Relaxed surfaces of B2V (I41/amd)

Miller indices refer to the conventional cell with roughly a = 3.0 Å, c = 10.4 Å. A slab's termination, or an adsorbate's site, needn't be the most stable one. Unless it was free, the lattice is the bulk crystal's, which may come from another functional.

A (112) slab (24 B and 12 V atoms), relaxed in r2SCAN:
36
Lattice="4.2375 0 0 0 5.5943 0 0 0 25.0165" pbc="T T F"
B 2.588 0.188 7.321
B 3.768 2.985 7.321
V 0.508 1.019 7.725
B 2.62 1.816 7.685
V 1.61 3.816 7.725
B 3.736 4.613 7.685
B 1.614 2.193 9.214
B 0.505 4.99 9.214
V 2.641 0.201 9.599
V 3.716 2.998 9.599
B 0.529 0.994 9.885
B 1.59 3.792 9.885
B 3.714 1.394 11.207
B 2.642 4.191 11.207
V 1.596 2.183 11.53
V 0.522 4.98 11.53
B 2.645 0.189 11.85
B 3.711 2.986 11.85
B 1.593 0.591 13.167
B 0.526 3.388 13.167
V 3.715 1.394 13.487
V 2.641 4.191 13.487
B 1.595 2.183 13.81
B 0.523 4.98 13.81
B 2.647 2.582 15.132
B 3.709 5.379 15.132
V 1.597 0.578 15.418
V 0.522 3.375 15.418
B 3.733 1.383 15.803
B 2.624 4.181 15.803
B 0.501 1.761 17.331
V 2.627 2.557 17.292
B 1.617 4.558 17.331
V 3.729 5.355 17.292
B 1.649 0.592 17.695
B 0.47 3.389 17.695

A (110) slab (40 B and 20 V atoms), relaxed in r2SCAN:
60
Lattice="4.2375 0 0 0 10.355 0 0 0 25.1536" pbc="T T F"
B 0.506 0.473 7.32
B 0.553 2.116 7.32
V 2.648 1.294 7.477
B 3.664 3.106 8.078
B 1.633 9.838 8.078
V 1.558 3.801 8.443
B 3.634 4.743 8.369
B 1.663 8.2 8.369
V 3.739 9.143 8.443
B 0.526 5.617 9.241
B 0.533 7.327 9.241
B 2.632 0.424 9.411
B 2.665 2.165 9.411
V 2.648 6.472 9.42
V 0.53 1.294 9.467
B 1.557 4.752 10.431
B 3.74 8.191 10.431
B 1.579 3.021 10.469
V 3.694 3.867 10.494
V 1.603 9.077 10.494
B 3.718 9.923 10.469
B 0.532 0.437 11.55
V 2.648 1.294 11.536
B 0.528 2.151 11.55
B 2.643 5.611 11.483
V 0.53 6.472 11.497
B 2.654 7.333 11.483
B 3.694 3.024 12.589
V 1.573 3.883 12.577
B 3.694 4.742 12.564
B 1.603 8.202 12.564
V 3.724 9.061 12.577
B 1.603 9.919 12.589
B 0.528 5.615 13.604
V 2.648 6.472 13.618
B 0.532 7.329 13.604
B 2.654 0.434 13.67
V 0.53 1.294 13.656
B 2.643 2.155 13.67
B 1.557 3.014 14.723
V 3.694 3.899 14.66
B 1.579 4.746 14.685
B 3.718 8.198 14.685
V 1.603 9.045 14.66
B 3.74 9.93 14.723
V 2.648 1.294 15.734
B 2.665 5.601 15.743
V 0.53 6.472 15.686
B 2.632 7.343 15.743
B 0.533 0.439 15.913
B 0.526 2.149 15.913
V 1.558 3.966 16.71
V 3.739 8.978 16.71
B 3.634 3.023 16.784
B 1.663 9.921 16.784
B 3.664 4.66 17.076
B 1.633 8.284 17.076
V 2.648 6.472 17.677
B 0.553 5.65 17.834
B 0.506 7.294 17.834
